Relaxed structures from a DFT study of the 180° domain wall on (10-10) in wurtzite Al0.083Ga0.917N

They can include metastable forms and reference structures, such as a clean host or a free molecule. Learned potentials proposed many of the starting structures, and made any amorphous part.

The alloy with the wall at one place (Al9Ga99N108), relaxed in r2SCAN+rVV10:
216
Lattice="10.3201 0 0.0012 0 9.5106 -0.0003 0.0023 1.5859 24.8003" pbc="T T T"
N 7.983 5.464 0.915
N 2.848 2.29 0.973
Ga 4.827 2.283 0.984
N 8.004 2.288 0.969
Ga 9.984 2.284 0.974
N 2.845 5.46 0.972
Ga 4.824 5.468 0.983
Ga 9.972 5.464 0.961
N 2.898 8.628 0.994
Al 4.808 8.628 0.977
N 8.009 8.626 0.969
Ga 9.984 8.63 0.978
N 5.426 0.664 1.842
Ga 7.369 0.7 1.841
Ga 7.386 3.885 1.841
Ga 7.371 7.038 1.841
N 5.427 7.083 1.842
N 0.294 0.702 1.862
Ga 2.232 0.702 1.856
N 0.276 3.88 1.854
Ga 2.22 3.876 1.851
N 5.448 3.876 1.864
N 0.285 7.041 1.859
Ga 2.228 7.045 1.857
N 2.853 0.707 3.705
Ga 4.797 0.7 3.691
N 8.01 0.704 3.682
Ga 9.955 0.705 3.695
N 2.861 3.877 3.691
Ga 4.805 3.881 3.699
N 7.997 3.915 3.7
Ga 9.946 3.88 3.693
N 2.861 7.038 3.702
Ga 4.807 7.042 3.693
N 7.994 7.004 3.697
Ga 9.945 7.039 3.694
N 0.272 2.294 4.599
Ga 2.222 2.298 4.615
N 5.433 2.287 4.603
Ga 7.383 2.299 4.595
N 0.278 5.46 4.602
Ga 2.222 5.455 4.615
N 5.486 5.462 4.603
Al 7.386 5.46 4.598
N 0.27 8.625 4.601
Ga 2.22 8.625 4.611
N 5.436 8.629 4.607
Ga 7.382 8.621 4.595
Ga 4.79 2.292 6.437
N 8.022 2.293 6.43
Ga 9.969 2.298 6.44
Ga 4.799 5.457 6.428
N 8.005 5.458 6.385
Ga 9.96 5.453 6.436
N 2.852 8.625 6.449
Ga 4.799 8.629 6.439
N 8.013 8.628 6.431
Ga 9.959 8.628 6.438
N 2.837 2.331 6.466
N 2.847 5.421 6.458
N 0.274 0.704 7.349
N 5.431 0.708 7.35
Ga 7.379 0.707 7.341
N 0.326 3.878 7.348
Ga 7.382 3.881 7.338
N 0.273 7.042 7.35
Ga 7.381 7.035 7.339
Ga 2.22 0.713 7.354
Al 2.226 3.88 7.359
N 5.437 3.875 7.351
Ga 2.221 7.029 7.362
N 5.43 7.04 7.354
N 2.855 0.709 9.19
Ga 4.801 0.706 9.186
N 8.01 0.706 9.176
Ga 9.959 0.705 9.184
N 2.822 3.913 9.158
Ga 4.782 3.879 9.179
N 8.029 3.881 9.169
Ga 9.981 3.881 9.18
N 2.839 7.005 9.212
Ga 4.791 7.039 9.187
N 8.021 7.037 9.174
Ga 9.971 7.038 9.191
N 0.275 2.287 10.098
Ga 2.218 2.306 10.091
N 5.425 2.298 10.099
Ga 7.375 2.297 10.081
Al 2.225 5.449 10.092
N 0.33 5.46 10.095
N 5.432 5.455 10.102
Ga 7.376 5.456 10.087
N 0.273 8.633 10.101
Ga 2.216 8.624 10.09
N 5.431 8.627 10.096
Ga 7.376 8.626 10.081
N 2.842 2.328 11.944
Ga 4.787 2.295 11.943
N 8.03 2.293 11.914
Ga 9.969 2.287 11.943
N 2.831 5.415 11.894
Ga 4.783 5.453 11.94
N 8.039 5.456 11.918
Ga 9.98 5.455 11.929
N 2.862 8.634 11.927
Ga 4.801 8.63 11.94
N 8.023 8.629 11.915
Ga 9.963 8.637 11.946
N 0.317 3.873 12.798
Al 2.227 3.88 12.804
N 5.429 3.876 12.822
Ga 7.406 3.874 12.806
N 0.267 7.045 12.814
Ga 2.244 7.029 12.793
N 5.423 7.038 12.817
Ga 7.407 7.041 12.804
Ga 2.233 10.225 12.81
N 5.423 10.219 12.815
Ga 7.403 10.218 12.798
N 0.246 10.216 12.861
Ga 0.36 3.864 14.743
N 2.348 3.875 14.688
N 7.488 3.867 14.748
N 2.327 7.043 14.734
N 7.486 7.05 14.746
Al 0.366 10.214 14.743
N 7.481 10.217 14.736
Ga 5.508 3.872 14.76
Ga 5.505 7.046 14.757
Ga 0.348 7.056 14.754
N 2.276 10.216 14.755
Ga 5.507 10.216 14.754
Ga 2.941 2.293 15.613
N 4.881 2.287 15.645
Ga 8.124 2.281 15.624
N 10.07 2.251 15.611
Ga 2.949 5.453 15.61
N 4.887 5.459 15.642
Ga 8.112 5.458 15.619
N 10.052 5.455 15.629
Ga 2.941 8.633 15.619
N 4.881 8.633 15.642
Ga 8.12 8.64 15.623
N 10.064 8.673 15.616
N 7.501 2.248 17.482
Ga 0.363 2.275 17.468
N 2.308 2.291 17.457
Ga 5.547 2.282 17.475
Ga 0.377 5.458 17.465
N 2.32 5.456 17.454
Ga 5.536 5.46 17.475
N 7.479 5.459 17.461
Ga 0.363 8.646 17.469
N 2.308 8.631 17.461
Ga 5.546 8.637 17.473
N 7.499 8.672 17.479
Ga 2.953 3.871 18.372
N 4.902 3.869 18.382
Ga 8.11 3.868 18.373
N 10.056 3.871 18.37
Ga 2.951 7.047 18.369
N 4.901 7.05 18.38
N 10.056 7.047 18.367
Ga 8.11 7.053 18.37
Ga 2.941 10.216 18.377
N 4.887 10.215 18.384
Al 8.117 10.214 18.379
N 10.019 10.216 18.42
Ga 0.37 3.866 20.206
N 2.319 3.874 20.208
Ga 5.53 3.87 20.22
N 7.479 3.874 20.213
N 2.319 7.046 20.206
Ga 5.53 7.05 20.218
N 7.478 7.048 20.206
Ga 0.37 7.053 20.204
Al 0.356 10.215 20.198
N 2.256 10.215 20.201
Ga 5.54 10.214 20.211
N 7.49 10.212 20.164
Ga 2.945 2.278 21.111
N 4.891 2.28 21.129
Ga 8.126 2.28 21.104
N 10.075 2.251 21.099
Ga 2.957 5.46 21.116
N 4.901 5.46 21.13
Ga 8.114 5.465 21.121
N 10.058 5.459 21.113
Ga 2.946 8.641 21.112
N 4.895 8.638 21.133
Ga 8.124 8.634 21.112
N 10.074 8.668 21.095
N 7.468 2.285 22.938
N 2.298 5.462 22.949
Ga 0.364 8.633 22.949
Ga 0.371 2.283 22.952
N 2.312 2.283 22.954
Ga 5.527 2.281 22.972
Ga 0.361 5.463 22.957
Ga 5.542 5.464 22.971
N 7.486 5.5 22.97
N 2.304 8.634 22.954
Ga 5.541 8.633 22.975
N 7.487 8.593 22.959
Ga 2.929 3.877 23.833
N 4.91 3.876 23.843
Ga 8.084 3.88 23.825
N 10.062 3.87 23.833
Ga 2.929 7.045 23.833
N 4.903 7.046 23.846
Al 8.103 7.048 23.831
N 10.014 7.05 23.815
Ga 2.941 10.212 23.849
Ga 8.087 10.205 23.828
N 10.064 10.214 23.841
N 4.93 10.211 23.894

The alloy with the wall at one place (Al9Ga99N108), relaxed in r2SCAN+rVV10:
216
Lattice="10.3201 0 -0.0011 0 9.5106 -0.0003 -0.0032 1.5859 24.8004" pbc="T T T"
N 2.806 8.626 0.906
N 2.827 2.289 0.951
Ga 4.809 2.292 0.97
N 7.998 2.29 0.971
Ga 9.976 2.296 0.981
N 2.835 5.459 0.952
Ga 4.809 5.457 0.969
N 8.046 5.46 0.982
Al 9.956 5.459 0.969
Ga 4.796 8.625 0.96
N 7.995 8.624 0.973
Ga 9.973 8.618 0.984
Ga 2.211 0.696 1.828
Ga 7.366 0.701 1.843
N 0.252 3.916 1.843
Ga 2.198 3.878 1.831
N 0.252 7 1.846
Ga 2.198 7.045 1.825
N 5.434 7.045 1.85
N 0.273 0.702 1.862
N 5.425 0.698 1.85
N 5.44 3.876 1.855
Ga 7.379 3.881 1.853
Ga 7.375 7.036 1.855
N 2.841 0.7 3.672
Ga 4.783 0.701 3.689
N 7.997 0.703 3.686
Ga 9.941 0.703 3.692
N 2.844 3.879 3.672
Ga 4.793 3.883 3.692
N 7.987 3.91 3.71
Ga 9.937 3.886 3.691
N 2.844 7.04 3.668
Ga 4.793 7.035 3.69
N 7.985 7.006 3.712
Ga 9.935 7.029 3.693
N 0.261 2.294 4.591
Ga 2.209 2.29 4.583
N 5.42 2.289 4.596
Ga 7.368 2.296 4.596
N 0.25 5.458 4.646
Ga 2.199 5.459 4.589
N 5.482 5.459 4.599
Al 7.383 5.457 4.608
N 0.259 8.622 4.593
Ga 2.207 8.625 4.586
N 5.421 8.626 4.599
Ga 7.368 8.622 4.6
N 2.837 2.292 6.423
Ga 4.787 2.292 6.433
N 8.004 2.288 6.431
Ga 9.95 2.296 6.429
N 2.852 5.458 6.417
Ga 4.797 5.458 6.423
N 8.039 5.455 6.391
Al 9.942 5.457 6.427
N 2.837 8.624 6.425
Ga 4.787 8.623 6.435
N 8.003 8.631 6.438
Ga 9.949 8.62 6.431
N 0.258 0.703 7.344
Ga 2.203 0.703 7.333
N 5.42 0.702 7.34
Ga 7.364 0.708 7.346
N 0.238 3.913 7.325
Ga 2.192 3.879 7.329
N 5.43 3.879 7.344
Ga 7.375 3.881 7.337
N 0.241 7.001 7.321
Ga 2.193 7.036 7.328
N 5.429 7.037 7.348
Ga 7.373 7.03 7.33
N 2.859 0.705 9.166
Ga 4.797 0.706 9.183
N 7.994 0.743 9.195
Ga 9.937 0.708 9.186
N 7.989 3.84 9.195
N 2.857 3.873 9.159
Ga 4.797 3.878 9.186
Ga 9.935 3.874 9.179
N 2.849 7.041 9.16
Ga 4.79 7.035 9.189
N 8.008 7.035 9.174
Ga 9.949 7.036 9.176
Ga 2.232 2.29 10.048
N 5.463 2.29 10.043
Ga 2.232 8.629 10.048
N 0.258 2.292 10.058
Al 7.373 2.289 10.059
Ga 7.379 5.449 10.067
N 0.251 5.454 10.065
Ga 2.231 5.455 10.052
N 5.392 5.457 10.111
N 0.251 8.627 10.056
N 5.413 8.627 10.062
Ga 7.392 8.636 10.052
N 7.486 2.289 11.942
Ga 0.33 2.292 11.998
N 2.311 2.292 11.988
Ga 5.5 2.296 11.988
Ga 0.33 5.456 12.004
N 2.305 5.456 11.991
Al 5.505 5.458 11.993
N 7.415 5.454 12.015
Ga 0.328 8.626 11.999
N 2.309 8.625 11.989
Ga 5.487 8.619 12.001
N 7.465 8.631 11.995
Ga 2.945 3.874 12.87
N 4.893 3.908 12.857
Ga 8.082 3.865 12.871
N 10.02 3.874 12.886
Ga 2.942 7.04 12.869
N 4.885 7.002 12.86
Ga 8.084 7.04 12.871
N 10.022 7.041 12.885
Ga 2.931 10.215 12.869
N 4.874 10.219 12.878
Ga 8.089 10.224 12.866
N 10.029 10.215 12.882
N 7.475 3.831 14.73
Ga 0.348 3.866 14.722
N 2.295 3.868 14.712
Ga 5.526 3.872 14.707
Ga 0.359 7.043 14.72
N 2.304 7.045 14.715
Ga 5.515 7.039 14.708
N 7.459 7.044 14.715
Ga 0.347 10.221 14.721
N 2.291 10.216 14.709
Ga 5.528 10.219 14.713
N 7.477 10.254 14.725
Ga 2.93 2.284 15.631
N 4.874 2.291 15.617
Al 8.088 2.288 15.625
N 9.988 2.288 15.631
Ga 8.091 5.449 15.621
Ga 2.933 5.454 15.628
N 4.88 5.454 15.622
N 10.039 5.457 15.628
Ga 2.931 8.636 15.632
N 4.88 8.63 15.614
Ga 8.09 8.638 15.622
N 10.041 8.629 15.63
N 7.468 2.285 17.411
Ga 0.353 2.284 17.456
N 2.306 2.25 17.475
Ga 5.513 2.283 17.451
Ga 0.353 5.457 17.463
N 2.3 5.454 17.467
Ga 5.514 5.456 17.457
N 7.461 5.457 17.457
Ga 0.363 8.633 17.463
Ga 5.503 8.636 17.456
N 7.45 8.633 17.456
N 2.316 8.669 17.483
Ga 2.931 3.857 18.38
N 4.88 3.869 18.368
Ga 8.092 3.864 18.365
N 10.043 3.87 18.379
N 4.879 7.043 18.368
Ga 8.094 7.047 18.367
N 10.042 7.047 18.373
Ga 2.933 7.052 18.373
Al 2.927 10.22 18.376
N 4.826 10.217 18.363
Ga 8.091 10.219 18.365
N 10.036 10.213 18.379
N 2.314 3.832 20.229
Ga 0.361 3.87 20.214
Ga 5.502 3.865 20.206
N 7.453 3.867 20.2
Ga 0.352 7.045 20.211
N 2.299 7.047 20.208
Ga 5.514 7.044 20.202
N 7.462 7.045 20.202
Ga 0.37 10.217 20.207
Ga 5.492 10.222 20.195
N 7.444 10.219 20.196
N 2.331 10.253 20.175
Al 2.928 2.278 21.11
N 4.823 2.288 21.113
Ga 8.098 2.285 21.112
N 10.041 2.284 21.126
Ga 2.937 5.451 21.107
N 4.881 5.458 21.115
Ga 8.097 5.456 21.108
N 10.04 5.458 21.124
Ga 2.935 8.647 21.108
N 4.879 8.629 21.112
Ga 8.098 8.635 21.109
N 10.047 8.633 21.127
N 2.323 2.243 22.913
Ga 5.492 2.283 22.947
N 7.433 2.284 22.942
N 2.285 5.458 22.938
N 7.455 5.461 22.947
N 7.448 8.628 22.947
Ga 0.371 2.281 22.965
Ga 0.348 5.464 22.971
Ga 5.514 5.459 22.957
Ga 0.362 8.628 22.974
Ga 5.506 8.632 22.954
N 2.305 8.671 22.956
Ga 2.906 3.859 23.809
N 4.884 3.874 23.833
Ga 8.069 3.868 23.83
N 10.052 3.867 23.84
N 4.886 7.044 23.832
Ga 8.082 7.046 23.838
Ga 2.908 7.053 23.814
Al 2.923 10.217 23.821
N 4.834 10.212 23.817
Ga 8.07 10.215 23.832
N 10.046 10.215 23.846
N 10.071 7.047 23.886

The alloy with the wall at one place (Al9Ga99N108), relaxed in r2SCAN+rVV10:
216
Lattice="10.3201 0 0 0 9.5106 0 -0.0059 1.5852 24.8005" pbc="T T T"
N 2.811 8.627 0.905
N 2.832 2.29 0.95
Ga 4.814 2.293 0.969
N 8.003 2.291 0.969
Ga 9.981 2.297 0.981
N 2.841 5.461 0.951
Ga 4.815 5.458 0.968
N 8.052 5.461 0.979
Al 9.961 5.461 0.968
Ga 4.802 8.626 0.959
N 8.001 8.625 0.97
Ga 9.979 8.62 0.983
Ga 2.216 0.697 1.826
N 5.431 0.699 1.849
Ga 7.371 0.703 1.839
N 0.258 3.918 1.841
Ga 2.204 3.879 1.828
Ga 7.385 3.882 1.85
N 0.258 7.001 1.844
Ga 2.204 7.046 1.823
N 5.44 7.046 1.849
N 0.279 0.703 1.859
N 5.446 3.877 1.854
Ga 7.38 7.038 1.851
N 2.849 0.701 3.67
Ga 4.792 0.702 3.69
N 8.005 0.704 3.683
Ga 9.95 0.704 3.693
N 2.852 3.88 3.671
Ga 4.801 3.884 3.693
N 7.994 3.911 3.707
Ga 9.945 3.888 3.691
N 2.851 7.041 3.667
Ga 4.801 7.036 3.692
N 7.992 7.007 3.709
Ga 9.944 7.03 3.693
N 0.269 2.296 4.588
Ga 2.215 2.291 4.576
N 5.427 2.29 4.598
Ga 7.372 2.297 4.588
N 0.257 5.459 4.644
Ga 2.203 5.46 4.581
N 5.49 5.46 4.598
Al 7.387 5.458 4.599
N 0.267 8.623 4.591
Ga 2.212 8.626 4.579
N 5.428 8.628 4.599
Ga 7.373 8.623 4.591
N 2.857 2.293 6.418
Ga 4.798 2.292 6.444
N 8.021 2.289 6.422
Ga 9.958 2.299 6.433
N 2.872 5.458 6.41
Ga 4.808 5.458 6.43
N 8.055 5.457 6.381
Al 9.949 5.459 6.433
N 2.856 8.626 6.419
Ga 4.797 8.627 6.443
N 8.021 8.631 6.429
Ga 9.959 8.619 6.438
N 0.258 0.705 7.309
Ga 2.234 0.704 7.303
N 5.423 0.704 7.32
Ga 7.403 0.707 7.316
N 0.238 3.914 7.295
Ga 2.224 3.881 7.298
N 5.433 3.879 7.322
Ga 7.414 3.883 7.309
N 0.241 7.002 7.296
Ga 2.228 7.036 7.298
N 5.427 7.039 7.319
Ga 7.408 7.032 7.301
N 2.293 0.706 9.244
Ga 0.309 3.874 9.243
N 2.29 3.876 9.238
Ga 0.32 7.037 9.242
N 2.302 7.04 9.238
N 7.468 7.04 9.244
Ga 0.315 0.711 9.251
Ga 5.495 0.708 9.257
N 7.479 0.742 9.263
N 7.485 3.841 9.257
Ga 5.501 3.877 9.261
Ga 5.491 7.037 9.258
Ga 2.923 2.292 10.117
N 4.858 2.292 10.135
Al 8.085 2.291 10.119
N 9.973 2.292 10.13
Ga 2.933 5.456 10.122
Ga 8.077 5.45 10.136
N 10.016 5.459 10.143
Ga 2.925 8.63 10.117
N 4.865 8.63 10.134
Ga 8.085 8.637 10.12
N 10.023 8.626 10.131
N 4.882 5.456 10.182
N 7.469 2.291 11.913
Ga 0.344 2.293 11.959
N 2.29 2.293 11.959
Ga 5.52 2.297 11.964
Ga 0.354 5.458 11.971
N 2.295 5.458 11.964
Al 5.505 5.458 11.971
N 7.399 5.456 11.97
Ga 0.353 8.626 11.967
N 2.298 8.626 11.963
Ga 5.51 8.622 11.971
N 7.453 8.632 11.965
Ga 2.937 3.874 12.878
N 4.894 3.908 12.858
Ga 8.076 3.871 12.872
N 10.026 3.876 12.877
Ga 2.937 7.042 12.879
N 4.889 7.006 12.856
Ga 8.079 7.038 12.872
N 10.028 7.042 12.878
Ga 2.926 10.217 12.876
N 4.879 10.218 12.875
Ga 8.086 10.225 12.871
N 10.035 10.215 12.873
N 7.473 3.833 14.725
Ga 0.341 3.866 14.711
N 2.291 3.869 14.713
Ga 5.52 3.873 14.702
Ga 0.351 7.044 14.71
N 2.3 7.047 14.716
Ga 5.51 7.04 14.702
N 7.457 7.045 14.71
Ga 0.341 10.222 14.71
N 2.288 10.218 14.709
Ga 5.522 10.219 14.707
N 7.474 10.255 14.722
Ga 2.929 2.285 15.632
N 4.873 2.292 15.616
Al 8.087 2.289 15.622
N 9.986 2.289 15.629
Ga 2.931 5.455 15.629
N 4.879 5.456 15.622
Ga 8.091 5.45 15.62
N 10.038 5.458 15.626
Ga 2.93 8.638 15.633
N 4.879 8.631 15.614
Ga 8.09 8.638 15.62
N 10.039 8.63 15.628
Ga 5.512 2.284 17.449
N 7.467 2.287 17.408
Ga 0.352 2.286 17.451
N 2.305 2.251 17.474
Ga 0.352 5.458 17.459
N 2.3 5.455 17.466
Ga 5.513 5.458 17.455
N 7.46 5.458 17.454
Ga 0.362 8.634 17.459
Ga 5.503 8.636 17.454
N 7.45 8.634 17.453
N 2.316 8.671 17.482
Ga 2.931 3.858 18.379
N 4.88 3.87 18.367
Ga 8.093 3.865 18.363
N 10.043 3.871 18.377
N 4.879 7.045 18.367
Ga 8.095 7.048 18.364
N 10.043 7.048 18.372
Ga 2.934 7.053 18.372
Al 2.927 10.221 18.375
N 4.827 10.218 18.362
Ga 8.092 10.221 18.362
N 10.036 10.214 18.377
N 2.315 3.833 20.228
Ga 0.362 3.871 20.212
Ga 5.504 3.866 20.204
N 7.454 3.868 20.198
Ga 0.353 7.046 20.208
N 2.3 7.049 20.207
Ga 5.515 7.045 20.201
N 7.464 7.047 20.2
Ga 0.372 10.218 20.204
Ga 5.493 10.223 20.193
N 7.446 10.22 20.193
N 2.332 10.254 20.174
Al 2.93 2.279 21.109
N 4.825 2.289 21.111
Ga 8.1 2.286 21.11
N 10.043 2.285 21.125
Ga 2.94 5.452 21.105
N 4.883 5.459 21.114
Ga 8.099 5.457 21.106
N 10.043 5.459 21.123
Ga 2.937 8.648 21.107
N 4.881 8.63 21.111
Ga 8.1 8.636 21.107
N 10.049 8.635 21.126
N 2.326 2.244 22.912
Ga 5.495 2.285 22.945
N 7.437 2.286 22.941
N 2.289 5.46 22.937
N 7.459 5.463 22.945
N 7.451 8.63 22.945
Ga 0.375 2.283 22.962
Ga 0.352 5.465 22.968
Ga 5.517 5.46 22.956
Ga 0.366 8.629 22.971
Ga 5.51 8.633 22.953
N 2.309 8.672 22.956
Ga 2.91 3.86 23.808
N 4.888 3.875 23.832
Ga 8.073 3.869 23.828
N 10.057 3.868 23.839
N 4.891 7.045 23.831
Ga 8.086 7.048 23.835
Ga 2.913 7.054 23.813
Al 2.928 10.218 23.82
N 4.838 10.213 23.816
Ga 8.074 10.217 23.83
N 10.05 10.216 23.844
N 10.075 7.048 23.885

The alloy with the wall at one place (Al9Ga99N108), relaxed in r2SCAN+rVV10:
216
Lattice="10.3201 0 0 0 9.5106 0 -0.0059 1.5852 24.8005" pbc="T T T"
N 2.816 8.628 0.913
N 2.837 2.291 0.958
Ga 4.819 2.293 0.977
N 8.008 2.292 0.976
Ga 9.986 2.298 0.987
N 2.845 5.461 0.959
Ga 4.819 5.459 0.975
N 8.056 5.461 0.987
Al 9.966 5.461 0.975
Ga 4.806 8.626 0.966
N 8.006 8.626 0.977
Ga 9.983 8.62 0.99
Ga 2.222 0.698 1.835
Ga 7.377 0.703 1.848
N 0.263 3.918 1.848
Ga 2.209 3.88 1.838
Ga 2.209 7.046 1.833
N 0.284 0.704 1.866
N 5.436 0.7 1.856
N 5.451 3.877 1.861
Ga 7.39 3.883 1.858
N 0.263 7.002 1.851
N 5.445 7.047 1.856
Ga 7.386 7.038 1.86
N 2.853 0.701 3.679
Ga 4.796 0.702 3.695
N 8.01 0.704 3.69
Ga 9.954 0.704 3.697
N 2.857 3.881 3.679
Ga 4.805 3.885 3.698
N 7.999 3.912 3.714
Ga 9.949 3.888 3.696
N 2.856 7.042 3.675
Ga 4.805 7.036 3.697
N 7.997 7.008 3.717
Ga 9.948 7.031 3.698
N 0.275 2.296 4.595
Ga 2.223 2.292 4.592
N 5.433 2.291 4.603
Ga 7.382 2.297 4.602
N 0.264 5.46 4.649
Ga 2.213 5.461 4.598
N 5.495 5.461 4.606
Al 7.396 5.459 4.613
N 0.273 8.624 4.597
Ga 2.221 8.626 4.595
N 5.434 8.628 4.606
Ga 7.382 8.624 4.605
N 2.852 2.293 6.43
Ga 4.801 2.294 6.438
N 8.019 2.289 6.434
Ga 9.964 2.298 6.432
N 2.867 5.46 6.425
Ga 4.811 5.459 6.429
N 8.054 5.457 6.394
Al 9.957 5.459 6.43
N 2.852 8.626 6.433
Ga 4.801 8.626 6.441
N 8.017 8.633 6.441
Ga 9.963 8.621 6.435
N 0.275 0.705 7.346
Ga 2.223 0.705 7.347
N 5.435 0.705 7.349
N 0.256 3.916 7.327
Ga 2.213 3.881 7.344
Ga 7.395 3.883 7.345
N 0.258 7.003 7.325
Ga 2.212 7.037 7.343
Ga 7.393 7.032 7.339
Ga 7.382 0.709 7.355
N 5.446 3.88 7.353
N 5.445 7.039 7.355
N 2.866 0.707 9.18
Ga 4.815 0.711 9.188
N 8.003 0.742 9.201
Ga 9.955 0.708 9.179
N 8.002 3.843 9.197
N 2.865 3.874 9.175
Ga 4.817 3.874 9.191
Ga 9.958 3.879 9.174
N 2.856 7.043 9.176
Ga 4.806 7.038 9.189
N 8.017 7.038 9.18
Ga 9.967 7.036 9.174
N 0.282 2.293 10.085
Ga 2.222 2.291 10.086
N 5.492 2.291 10.095
Al 7.386 2.292 10.083
N 0.286 5.456 10.097
Ga 2.231 5.457 10.097
N 5.422 5.459 10.143
Ga 7.372 5.451 10.093
N 0.275 8.628 10.086
Ga 2.221 8.631 10.086
N 5.44 8.629 10.095
Ga 7.382 8.636 10.084
N 2.88 2.29 11.919
Ga 4.821 2.298 11.93
N 8.011 2.294 11.87
Ga 9.957 2.294 11.923
N 2.921 5.457 11.926
Al 4.81 5.458 11.938
N 8.036 5.457 11.924
Ga 9.97 5.459 11.936
N 2.87 8.631 11.922
Ga 4.81 8.623 11.938
N 8.029 8.628 11.922
Ga 9.968 8.625 11.933
N 0.275 3.871 12.811
Ga 2.256 3.877 12.809
N 5.419 3.912 12.798
Ga 7.403 3.869 12.802
N 0.283 7.043 12.813
Ga 2.262 7.039 12.811
N 5.412 7.007 12.795
Ga 7.396 7.041 12.8
N 0.261 10.22 12.808
Ga 2.243 10.218 12.806
N 5.437 10.215 12.813
Ga 7.415 10.224 12.803
N 7.486 3.833 14.749
Ga 5.499 3.873 14.742
Ga 5.487 7.042 14.741
N 7.466 7.046 14.739
N 2.298 10.218 14.745
Ga 5.507 10.22 14.75
Ga 0.325 3.866 14.753
N 2.302 3.87 14.753
Ga 0.338 7.045 14.753
N 2.315 7.046 14.756
Ga 0.32 10.223 14.751
N 7.494 10.255 14.751
Ga 2.932 2.285 15.632
N 4.867 2.291 15.629
Al 8.091 2.29 15.619
N 9.981 2.29 15.642
Ga 2.935 5.455 15.632
N 4.874 5.455 15.635
Ga 8.09 5.45 15.612
N 10.029 5.459 15.636
Ga 2.933 8.639 15.633
N 4.874 8.633 15.628
Ga 8.091 8.638 15.616
N 10.031 8.63 15.64
N 7.472 2.287 17.413
Ga 0.36 2.286 17.467
N 2.31 2.252 17.483
Ga 5.52 2.284 17.464
Ga 0.358 5.458 17.472
N 2.303 5.455 17.476
Ga 5.521 5.458 17.47
N 7.464 5.458 17.458
Ga 0.369 8.634 17.473
Ga 5.51 8.637 17.47
N 7.454 8.634 17.458
N 2.319 8.671 17.491
Ga 2.933 3.859 18.386
N 4.883 3.871 18.375
Ga 8.095 3.866 18.366
N 10.046 3.871 18.385
N 4.881 7.045 18.375
Ga 8.096 7.048 18.368
N 10.045 7.048 18.379
Ga 2.935 7.053 18.378
Al 2.93 10.222 18.382
N 4.83 10.219 18.37
Ga 8.094 10.221 18.366
N 10.039 10.215 18.384
N 2.319 3.834 20.237
Ga 0.367 3.871 20.22
Ga 5.508 3.866 20.213
N 7.458 3.868 20.204
Ga 0.357 7.046 20.216
N 2.304 7.049 20.216
Ga 5.519 7.045 20.209
N 7.467 7.047 20.206
Ga 0.376 10.218 20.213
Ga 5.498 10.223 20.202
N 7.45 10.22 20.199
N 2.336 10.254 20.183
Al 2.934 2.279 21.117
N 4.829 2.29 21.119
Ga 8.104 2.286 21.116
N 10.047 2.286 21.132
Ga 2.943 5.453 21.113
N 4.887 5.46 21.122
Ga 8.103 5.457 21.112
N 10.046 5.46 21.13
Ga 2.94 8.648 21.115
N 4.885 8.63 21.119
Ga 8.104 8.636 21.113
N 10.053 8.635 21.133
N 2.33 2.245 22.92
N 7.441 2.286 22.947
N 2.293 5.46 22.945
Ga 0.379 2.283 22.969
Ga 5.5 2.285 22.953
Ga 0.356 5.465 22.975
Ga 5.521 5.461 22.964
N 7.463 5.463 22.952
Ga 0.37 8.63 22.978
Ga 5.514 8.633 22.96
N 7.455 8.63 22.952
N 2.313 8.673 22.964
Ga 2.914 3.861 23.816
N 4.892 3.875 23.839
Ga 8.077 3.869 23.835
N 10.061 3.868 23.846
N 4.894 7.046 23.838
Ga 8.09 7.048 23.843
Ga 2.916 7.054 23.821
Al 2.931 10.219 23.828
N 4.842 10.213 23.824
Ga 8.078 10.217 23.837
N 10.079 7.049 23.892
N 10.054 10.217 23.851
